Relaxed surfaces of CsK2LiGe2Si2 (Cmcm)

Miller indices refer to the conventional cell with roughly a = 11.0 Å, b = 12.4 Å, c = 7.8 Å. A slab's termination, or an adsorbate's site, needn't be the most stable one. Unless it was free, the lattice is the bulk crystal's, which may come from another functional.

A (100) slab (4 Cs, 8 Ge, 8 K, 4 Li and 8 Si atoms), relaxed in r2SCAN with the first 8 atoms held:
32
Lattice="7.6842 0 0 0 12.5775 0 0 0 25.8984" pbc="T T F"
Ge 5.763 5.024 11.674
Ge 1.921 7.553 11.674
K 1.921 4.168 12.494
K 5.763 8.409 12.494
K 5.763 2.12 13.404
K 1.921 10.457 13.404
Ge 1.921 1.264 14.224
Ge 5.763 11.313 14.224
K 1.921 4.384 8.262
K 5.763 8.194 8.262
Ge 5.763 4.948 8.981
Ge 1.921 7.63 8.981
Si 4.564 3.281 10.342
Si 6.962 3.281 10.342
Si 0.722 9.297 10.342
Si 3.12 9.297 10.342
Li 0 6.289 10.376
Li 3.842 6.289 10.376
Cs 1.921 0.555 10.549
Cs 5.763 12.022 10.549
Cs 5.763 5.733 15.35
Cs 1.921 6.844 15.35
Li 0 0 15.523
Li 3.842 0 15.523
Si 0.722 3.008 15.557
Si 3.12 3.008 15.557
Si 4.564 9.569 15.557
Si 6.962 9.569 15.557
Ge 1.921 1.341 16.917
Ge 5.763 11.237 16.917
K 5.763 1.905 17.637
K 1.921 10.673 17.637

A (110) slab (4 Cs, 8 Ge, 8 K, 4 Li and 8 Si atoms), relaxed in r2SCAN with the first 10 atoms held:
32
Lattice="7.6842 0 0 0 8.1693 0 0 0 31.6388" pbc="T T F"
Ge 1.921 0.123 13.638
Si 0.72 2.289 13.703
Si 3.122 2.289 13.703
K 5.763 0.259 14.815
Cs 5.763 4.36 15.421
Cs 1.921 5.322 16.218
K 1.921 1.254 16.823
Si 4.562 7.393 17.935
Si 6.964 7.393 17.935
Ge 5.763 1.39 18.001
Cs 1.921 3.663 8.488
K 1.921 7.777 9.106
Si 4.573 5.88 9.865
Si 6.954 5.88 9.865
Ge 5.763 8.046 9.894
K 5.763 3.015 11.304
Ge 1.921 1.812 11.602
Li 3.933 0.062 11.865
Li 7.593 0.062 11.865
Ge 5.763 6.355 12.003
K 1.921 5.186 12.182
K 5.763 4.496 19.456
Ge 1.921 3.328 19.636
Li 0.091 1.45 19.774
Li 3.751 1.45 19.774
Ge 5.763 7.871 20.037
K 1.921 6.667 20.334
Ge 1.921 1.636 21.745
Si 0.731 3.802 21.773
Si 3.111 3.802 21.773
K 5.763 1.905 22.533
Cs 5.763 6.019 23.151
